Relaxed surfaces of Zn5Se4S (I-4)

Miller indices refer to the conventional cell with roughly a = 8.8 Å, c = 5.6 Å. A slab's termination, or an adsorbate's site, needn't be the most stable one. Unless it was free, the lattice is the bulk crystal's, which may come from another functional.

A (120) slab (6 S, 24 Se and 30 Zn atoms), relaxed in r2SCAN+rVV10:
60
Lattice="5.5848 0 0 0 19.7434 0 0 0 23.9332" pbc="T T F"
Se 2.75 1.983 6.827
Se 2.767 5.957 6.808
Se 2.773 13.828 6.847
Se 2.777 17.717 6.833
S 2.788 9.876 6.974
Zn 3.887 3.966 7.47
Zn 3.84 7.954 7.52
Zn 3.824 11.806 7.514
Zn 3.863 19.733 7.47
Zn 3.944 15.774 7.554
Zn 1.547 1.965 8.934
Zn 1.501 5.93 8.876
Zn 1.524 9.879 8.896
Zn 1.45 13.886 8.883
Zn 1.452 17.697 8.869
Se 0.09 3.935 9.05
Se 0.088 11.856 9.027
S 0.09 15.792 9.039
Se 0.092 19.734 9.021
Se 0.085 7.913 9.057
S 2.862 1.974 10.915
Se 2.858 5.927 10.948
Se 2.865 13.843 10.925
Se 2.865 17.761 10.903
Zn 4.215 0.058 10.995
Zn 4.211 3.889 11.031
Se 2.861 9.854 10.981
Zn 4.271 11.85 11.042
Zn 4.336 15.799 10.978
Zn 4.319 7.891 11.112
Zn 1.527 1.981 12.821
Zn 1.419 5.983 12.902
Zn 1.423 9.814 12.938
Zn 1.479 17.765 12.891
Se 0.069 0.018 12.952
Se 0.066 3.944 12.985
S 0.07 7.898 13.018
Se 0.072 11.854 13.03
Zn 1.543 13.816 12.956
Se 0.073 15.772 13.008
Se 2.877 1.959 14.876
Se 2.883 5.937 14.883
Se 2.885 9.882 14.913
S 2.882 13.824 14.894
Se 2.881 17.759 14.906
Zn 4.34 7.907 14.999
Zn 4.316 19.736 15.037
Zn 4.293 3.941 15.058
Zn 4.244 11.918 15.064
Zn 4.242 15.729 15.05
Zn 1.048 1.918 16.414
Zn 1.152 13.841 16.379
Zn 1.031 17.809 16.419
Zn 1.095 5.906 16.463
Zn 1.07 9.882 16.463
S 5.58 19.739 16.959
Se 5.56 3.915 17.126
Se 5.542 7.889 17.106
Se 5.57 11.898 17.1
Se 5.565 15.787 17.086

A (312) slab (6 S, 24 Se and 30 Zn atoms), relaxed in r2SCAN+rVV10 with the first 20 atoms held:
60
Lattice="6.8394 0 0 2.2791 16.1209 0 0 0 23.9546" pbc="T T F"
Zn 2.25 3.994 10.919
Zn 4.56 0.806 10.988
Se 4.57 3.241 10.982
Se 2.269 6.432 10.997
Se 6.824 9.676 10.975
Zn 4.55 10.561 10.997
S 4.559 12.896 10.988
Zn 2.357 13.672 10.976
Se 2.296 16.115 11
Zn 6.801 7.238 11.061
Se 1.125 3.228 12.949
Zn 5.669 13.667 12.893
Zn 1.102 0.79 13.036
Zn 5.691 4.113 12.972
S 5.699 6.448 12.963
Zn 3.497 7.224 12.951
Se 3.436 9.667 12.975
Zn 7.979 10.478 12.963
Se 7.989 12.914 12.956
Se 5.688 16.105 12.971
Se 0.108 0.091 6.848
Se 4.608 3.287 6.866
Se 2.323 6.484 6.855
Se 4.675 12.946 6.877
S 6.895 9.7 6.965
Zn 4.861 1.012 7.481
Zn 7.135 7.526 7.516
Zn 4.927 10.668 7.489
Zn 2.602 13.935 7.482
Zn 2.53 4.22 7.557
Zn 1.091 0.862 8.939
Zn 5.723 3.973 8.915
Zn 3.365 7.211 8.925
Zn 7.934 10.435 8.887
S 1.109 3.21 9.031
Se 5.679 6.42 9.048
Se 3.404 9.66 9.022
Se 7.958 12.877 9.026
Zn 5.622 13.647 9.005
Se 5.655 16.102 9.031
Se 4.542 3.195 14.919
Se 2.254 6.431 14.91
Zn 6.761 7.2 14.946
Se 6.811 9.652 14.939
Se 4.523 12.887 14.907
S 9.093 16.102 14.921
Zn 4.588 0.739 15.018
Zn 2.23 3.986 15.033
Zn 2.231 13.753 15.026
Zn 4.504 10.45 15.064
Zn 1.405 0.976 16.397
Zn 5.992 4.257 16.48
Zn 3.703 7.535 16.451
Zn 8.346 10.685 16.452
Zn 6.023 13.908 16.453
S 3.47 9.714 16.987
Se 3.491 0.058 17.08
Se 1.201 3.237 17.102
Se 5.77 6.541 17.071
Se 8.095 12.957 17.105

A (130) slab (8 S, 32 Se and 40 Zn atoms), relaxed in r2SCAN+rVV10 with the first 30 atoms held:
80
Lattice="11.1696 0 0 2.7924 13.9607 0 0 0 25.1086" pbc="T T F"
Zn 1.338 1.895 10.609
Zn 6.923 1.895 10.609
Se 5.586 3.911 10.92
Se 11.171 3.911 10.92
Zn 1.454 5.852 11.239
Zn 7.039 5.852 11.239
Se 5.583 7.797 11.461
Se 11.168 7.797 11.461
Zn 6.981 9.772 11.737
Zn 12.566 9.772 11.737
Se 5.583 11.748 12.014
Se 11.168 11.748 12.014
Zn 7.039 13.693 12.236
Zn 12.624 13.693 12.236
Se 2.794 1.673 12.554
Se 8.379 1.673 12.554
Zn 4.131 3.689 12.866
Zn 9.716 3.689 12.866
S 2.792 5.584 13.133
S 8.377 5.584 13.133
Zn 4.131 7.479 13.401
Zn 9.716 7.479 13.401
Se 2.794 9.496 13.712
Se 8.379 9.496 13.712
Zn 4.246 11.436 14.031
Zn 9.831 11.436 14.031
Se 2.791 13.382 14.253
Se 8.376 13.382 14.253
Zn 1.396 1.396 14.529
Zn 6.981 1.396 14.529
Se 11.146 4.342 6.734
S 11.065 8.361 7.493
S 5.438 8.5 7.473
Zn 11.956 6.273 7.628
Se 11.049 12.271 7.929
Se 5.443 12.386 7.939
Zn 6.968 7.171 8.157
Zn 12.103 10.185 8.279
Zn 6.511 10.348 8.311
Se 2.621 2.156 8.511
Se 8.215 2.169 8.557
Zn 10.017 3.774 8.677
Zn 3.874 0.207 8.934
Zn 9.397 0.168 8.875
Se 2.763 6.157 9.163
Se 8.502 5.977 9.284
Zn 3.761 3.991 9.378
Zn 9.861 8.043 9.408
Zn 4.194 8.097 9.446
Se 8.385 10.021 9.761
Se 2.805 10.069 9.772
Zn 4.166 12.105 9.997
Zn 9.785 12.054 9.981
S 13.951 13.95 10.344
S 8.402 13.921 10.376
Se 5.604 3.401 14.765
Se 11.161 3.394 14.807
Zn 1.476 5.32 15.112
Zn 7.077 5.327 15.099
Se 5.609 7.287 15.338
Se 11.177 7.31 15.361
Zn 6.925 9.312 15.695
Zn 12.623 9.31 15.739
S 11.301 11.281 15.837
Zn 6.522 13.287 15.768
S 5.573 11.195 15.952
Zn 9.346 3.103 16.35
Zn 3.808 3.154 16.305
Zn 12.735 13.422 16.451
Se 8.174 1.096 16.622
Se 2.607 1.157 16.668
Zn 9.357 6.987 16.869
Zn 3.779 7.079 16.869
Zn 9.852 10.233 17.019
Se 2.666 5.027 17.204
Se 8.199 4.995 17.23
Zn 3.73 11.115 17.447
Se 8.211 8.915 17.808
Se 2.699 8.969 17.771
Se 2.769 12.959 18.379

A (130) slab (8 S, 32 Se and 40 Zn atoms), relaxed in r2SCAN+rVV10:
80
Lattice="5.5848 0 0 0 27.9214 0 0 0 25.1086" pbc="T T F"
Se 2.818 14.402 7.002
Se 5.481 0.653 7.076
Se 5.546 4.578 7.565
Se 2.688 18.416 7.557
Zn 1.489 27.163 7.815
Zn 3.788 16.277 7.879
Zn 1.08 2.578 7.989
S 0.012 8.403 8.241
S 2.694 22.209 8.295
Zn 1.065 6.477 8.547
Se 5.482 12.318 8.639
Zn 3.806 20.177 8.562
Zn 1.524 14.15 8.929
Zn 1.019 10.327 9.006
Se 3.055 26.103 9.056
Zn 3.992 23.679 9.198
Zn 4.369 0.269 9.274
Se 2.882 2.204 9.517
Se 0.029 16.12 9.472
Zn 4.298 4.25 9.619
Zn 1.455 18.056 9.613
Se 2.899 6.172 10.051
Zn 4.308 8.219 10.118
Se 0.031 20.057 10.103
Zn 1.55 21.903 10.311
Se 2.892 10.122 10.51
Zn 4.254 12.27 10.669
Se 0.159 23.983 10.687
Zn 1.448 26.026 11.025
S 2.791 14.002 11.051
S 0.113 0.022 11.163
Zn 4.18 15.864 11.415
Zn 1.446 1.917 11.518
Se 0.088 3.929 11.664
Se 2.788 17.871 11.696
Zn 1.531 5.898 12.05
Se 0.091 7.837 12.198
Zn 4.303 19.71 12.171
Zn 1.481 9.898 12.44
Se 2.831 21.711 12.365
Se 0.038 11.795 12.744
Zn 4.273 23.608 12.669
Zn 1.511 13.795 12.938
Se 2.884 25.669 12.91
Zn 4.324 27.607 13.059
Se 2.881 1.656 13.445
Se 5.58 15.635 13.413
Zn 4.239 3.667 13.591
Zn 1.387 17.642 13.694
S 2.905 5.562 13.946
Zn 4.24 7.479 14.083
S 5.584 19.503 14.058
Se 2.952 9.523 14.422
Zn 1.461 21.236 14.44
Se 0.1 23.384 14.599
Zn 4.342 11.602 14.797
Se 2.823 13.448 15.006
Zn 1.516 25.286 14.991
Se 0.107 27.334 15.057
Zn 1.506 1.334 15.49
Zn 4.247 15.45 15.496
Se 0.089 3.38 15.591
Se 2.822 17.386 15.637
Zn 1.576 5.315 15.835
Zn 1.2 9.826 15.911
Se 0.263 7.403 16.052
Zn 3.812 23.178 16.103
Zn 4.317 19.356 16.179
Zn 1.014 13.328 16.547
Se 2.69 21.188 16.469
Zn 3.858 27.029 16.562
S 5.487 11.297 16.814
S 2.805 25.103 16.867
Zn 3.872 3.007 17.12
Zn 0.996 17.229 17.229
Zn 4.281 6.342 17.293
Se 2.753 1.007 17.543
Se 5.48 15.089 17.551
Se 2.689 4.931 18.033
Se 0.025 19.104 18.106

A (110) slab (6 S, 24 Se and 30 Zn atoms), relaxed in r2SCAN+rVV10 with the first 34 atoms held:
60
Lattice="6.8394 0 0 2.2791 10.1962 0 0 0 32.6702" pbc="T T F"
Zn 3.45 3.136 11.336
Zn 8.009 8.234 11.336
Se 1.13 3.563 11.959
Se 5.689 8.661 11.959
Zn 6.848 1.47 12.542
Zn 4.568 6.568 12.542
Se 4.575 2.048 13.213
Se 2.295 7.146 13.213
Zn 3.42 0 13.849
Zn 1.14 5.098 13.849
Se 1.123 0.504 14.485
Se 5.683 5.602 14.485
Zn 4.598 3.523 15.157
Zn 2.317 8.621 15.157
Se 2.291 4.082 15.74
Se 6.85 9.18 15.74
Zn 1.063 2.068 16.363
Zn 5.622 7.166 16.363
S 5.699 2.549 16.971
S 3.419 7.647 16.971
Zn 4.59 0.586 17.579
Zn 2.309 5.685 17.579
Se 2.27 1.014 18.202
Se 6.829 6.112 18.202
Zn 5.708 4.019 18.785
Zn 3.428 9.117 18.785
Se 3.435 4.597 19.457
Se 7.994 9.695 19.457
Zn 2.28 2.549 20.093
Zn 6.839 7.647 20.093
Se 6.823 3.053 20.728
Se 4.543 8.151 20.728
Zn 5.738 0.973 21.4
Zn 3.458 6.072 21.4
Se 8.101 9.755 6.732
Zn 6.913 8.227 7.947
Se 6.595 3.234 8.019
Se 4.524 8.245 8.06
Zn 1.777 2.358 8.426
Zn 5.864 0.901 8.611
Zn 3.555 6.534 9.296
Se 8 6.618 9.472
Se 3.524 1.463 9.553
Zn 6.778 4.563 10.061
Zn 4.433 9.608 10.065
S 6.814 0.034 10.69
S 4.582 5.085 10.735
Se 3.415 1.555 22.04
Se 7.988 6.657 21.995
Zn 6.805 4.644 22.637
Zn 4.567 9.595 22.685
S 9.073 10.002 23.129
S 4.599 5.185 23.251
Zn 3.122 3.489 23.454
Zn 0.509 1.646 24.1
Zn 7.841 7.953 24.156
Se 1.105 3.75 24.695
Se 5.652 8.837 24.658
Zn 4.127 7.029 24.775
Se 2.145 6.931 25.903

A (110) slab (6 S, 24 Se and 30 Zn atoms), relaxed in r2SCAN+rVV10:
60
Lattice="5.5848 0 0 0 12.4868 0 0 0 32.6702" pbc="T T F"
Se 2.55 1.166 7.287
Se 5.429 7.309 7.452
Zn 1.355 8.899 7.937
Zn 4.057 0.144 8.584
Se 5.443 3.667 8.636
Zn 1.078 5.64 8.746
Se 3.004 10.104 8.893
Zn 1.448 1.917 9.239
Zn 4.175 8.01 9.491
S 0.073 0.055 10.14
S 2.822 6.21 10.113
Zn 4.221 4.302 10.6
Zn 1.385 10.682 10.71
Se 2.783 2.468 11.277
Se 0.063 8.71 11.316
Zn 4.275 0.653 11.929
Zn 1.508 6.82 11.959
Se 0.008 4.999 12.547
Se 2.825 11.268 12.587
Zn 1.432 3.125 13.177
Zn 4.221 9.374 13.2
Se 0.03 1.246 13.87
Se 2.843 7.479 13.868
Zn 4.291 5.619 14.514
Zn 1.475 11.885 14.525
Se 2.819 3.756 15.089
Se 0.032 9.996 15.094
Zn 4.155 1.822 15.737
Zn 1.373 8.061 15.739
S 2.821 0 16.335
S 0.036 6.243 16.335
Zn 1.373 4.426 16.932
Zn 4.155 10.665 16.933
Se 0.032 2.491 17.576
Se 2.819 8.731 17.581
Zn 1.475 0.602 18.145
Zn 4.291 6.868 18.157
Se 2.843 5.008 18.802
Se 0.03 11.24 18.8
Zn 4.221 3.113 19.47
Zn 1.432 9.362 19.493
Se 2.825 1.219 20.084
Se 0.008 7.488 20.124
Zn 1.508 5.666 20.711
Zn 4.275 11.834 20.741
Se 0.063 3.777 21.354
Se 2.783 10.019 21.393
Zn 1.385 1.805 21.96
Zn 4.221 8.185 22.07
S 0.073 12.432 22.531
S 2.822 6.277 22.558
Zn 4.175 4.477 23.179
Zn 1.448 10.57 23.431
Se 3.004 2.382 23.778
Zn 1.078 6.847 23.924
Se 5.443 8.82 24.034
Zn 4.057 12.342 24.086
Zn 1.355 3.588 24.734
Se 5.429 5.178 25.219
Se 2.55 11.321 25.384

A (120) slab (9 S, 36 Se and 45 Zn atoms), relaxed in r2SCAN+rVV10 with the first 30 atoms held:
90
Lattice="5.5848 0 0 0 19.7434 0 0 0 29.8562" pbc="T T F"
Se 5.583 0.02 12.948
Zn 1.454 1.978 12.893
Se 0.001 3.943 12.934
Zn 1.338 5.984 12.957
S 0 7.897 12.954
Zn 1.338 9.811 12.95
Se 0.001 11.851 12.974
Zn 1.454 13.817 13.015
Se 5.583 15.775 12.959
Zn 1.396 17.769 12.954
Se 2.791 1.954 14.933
Zn 4.189 3.949 14.928
Se 2.791 5.943 14.923
Zn 4.246 7.901 14.867
Se 2.794 9.866 14.908
Zn 4.131 11.907 14.931
S 2.792 13.82 14.928
Zn 4.131 15.734 14.925
Se 2.794 17.774 14.948
Zn 4.246 19.74 14.989
Zn 1.454 13.824 16.842
S 0 0 16.902
Zn 1.338 1.914 16.899
Se 0.001 3.954 16.923
Se 5.583 7.877 16.908
Zn 1.396 9.872 16.902
Se 5.583 11.866 16.897
Se 0.001 15.789 16.882
Zn 1.338 17.83 16.906
Zn 1.454 5.92 16.963
Se 2.655 1.978 6.848
Se 2.672 5.953 6.809
Se 2.679 13.832 6.85
Se 2.687 17.723 6.852
S 2.696 9.877 6.961
Zn 3.798 3.964 7.463
Zn 3.751 7.954 7.495
Zn 3.735 11.806 7.494
Zn 3.857 15.775 7.547
Zn 3.779 19.735 7.485
Zn 1.419 5.928 8.889
Zn 1.439 9.881 8.89
Zn 1.367 13.888 8.895
Zn 1.37 17.701 8.896
Zn 1.464 1.963 8.965
Se 0.004 3.933 9.035
Se 0 7.912 9.025
Se 0.002 11.859 9
S 0.004 15.794 9.027
Se 0.005 19.734 9.037
Se 2.767 13.845 10.948
Zn 4.237 15.799 10.946
Se 2.772 17.764 10.937
Zn 4.122 0.058 11.001
S 2.77 1.972 10.951
Zn 4.118 3.887 11.001
Se 2.766 5.924 10.968
Se 2.773 9.854 10.975
Zn 4.176 11.855 11.001
Zn 4.227 7.887 11.064
Zn 4.227 0.01 18.792
Se 2.766 1.973 18.888
Zn 4.118 4.01 18.855
S 2.77 5.925 18.905
Zn 4.122 7.839 18.855
Se 2.772 9.877 18.919
Zn 4.237 11.842 18.91
Se 2.767 13.796 18.908
Zn 4.176 15.785 18.855
Se 2.773 17.787 18.881
Se 0.004 3.964 20.821
Se 0.005 7.907 20.82
S 0.004 11.847 20.83
Se 0 19.729 20.831
Zn 1.464 5.935 20.892
Se 0.002 15.782 20.856
Zn 1.419 1.969 20.968
Zn 1.37 9.94 20.96
Zn 1.367 13.753 20.961
Zn 1.439 17.76 20.966
Zn 3.857 11.866 22.309
Zn 3.798 3.933 22.393
Zn 3.779 7.906 22.372
Zn 3.735 15.835 22.362
Zn 3.751 19.687 22.361
S 2.696 17.764 22.895
Se 2.672 1.945 23.047
Se 2.655 5.92 23.009
Se 2.687 9.918 23.005
Se 2.679 13.809 23.007

A (312) slab (9 S, 36 Se and 45 Zn atoms), relaxed in r2SCAN+rVV10 with the first 30 atoms held:
90
Lattice="6.8394 0 0 2.2791 16.1209 0 0 0 29.8779" pbc="T T F"
Se 1.125 3.228 12.949
Zn 5.669 13.667 12.893
Zn 1.102 0.79 13.036
Zn 5.691 4.113 12.972
S 5.699 6.448 12.963
Zn 3.497 7.224 12.951
Se 3.436 9.667 12.975
Zn 7.979 10.478 12.963
Se 7.989 12.914 12.956
Se 5.688 16.105 12.971
S 0 0 14.937
Zn 4.637 0.775 14.925
Se 4.576 3.219 14.949
Zn 2.28 4.03 14.937
Se 2.289 6.466 14.931
Zn 6.809 7.218 14.868
Se 6.828 9.657 14.946
Se 4.544 12.9 14.924
Zn 2.27 13.786 14.946
Zn 4.521 10.462 15.01
Zn 1.11 0.77 16.842
Se 3.43 0.017 16.905
Se 1.129 3.209 16.92
Se 5.684 6.452 16.898
Zn 3.41 7.338 16.92
S 3.419 9.673 16.912
Zn 8.056 10.448 16.9
Se 7.995 12.892 16.924
Zn 5.699 13.703 16.912
Zn 5.661 4.014 16.985
Se 0.126 0.101 6.833
Se 2.338 6.497 6.841
Se 4.626 3.298 6.853
Se 4.693 12.956 6.864
S 6.913 9.714 6.957
Zn 4.883 1.025 7.478
Zn 7.154 7.541 7.513
Zn 4.946 10.682 7.488
Zn 2.623 13.948 7.479
Zn 2.552 4.235 7.552
Zn 1.123 0.882 8.911
Zn 5.751 3.992 8.892
Zn 3.386 7.226 8.905
Zn 7.958 10.456 8.87
S 1.132 3.226 9.029
Se 5.697 6.435 9.046
Se 3.424 9.673 9.023
Se 7.982 12.894 9.029
Zn 5.649 13.666 8.984
Se 5.682 16.118 9.035
Zn 2.255 3.997 10.943
Se 0.04 0.012 10.97
Zn 4.574 0.814 11.017
Se 4.586 3.254 10.954
Se 2.28 6.444 10.973
Se 6.844 9.691 10.958
Zn 4.56 10.563 11.015
S 4.579 12.905 10.961
Zn 2.369 13.683 10.999
Zn 6.805 7.246 11.077
Zn 4.543 10.457 18.793
Se 0.003 0.018 18.905
Zn 4.558 0.895 18.872
S 4.574 3.237 18.913
Zn 2.361 3.996 18.86
Se 2.314 6.449 18.911
Zn 6.852 7.263 18.863
Se 6.869 9.705 18.905
Se 4.567 12.899 18.923
Zn 2.246 13.694 18.933
Se 1.133 3.22 20.841
Se 3.408 9.679 20.824
S 7.977 12.895 20.845
Se 5.704 16.11 20.845
Zn 5.644 3.994 20.891
Se 5.693 6.444 20.856
Zn 1.116 0.778 20.986
Zn 3.387 7.244 20.996
Zn 7.96 10.549 20.971
Zn 5.757 13.658 20.967
Zn 2.566 13.888 22.324
Zn 4.872 1.049 22.411
Zn 2.585 4.328 22.378
Zn 7.225 7.476 22.373
Zn 4.904 10.695 22.377
S 2.349 6.506 22.915
Se 0.076 0.023 23.045
Se 4.646 3.332 23.01
Se 6.972 9.744 23.04
Se 4.647 12.963 23.015
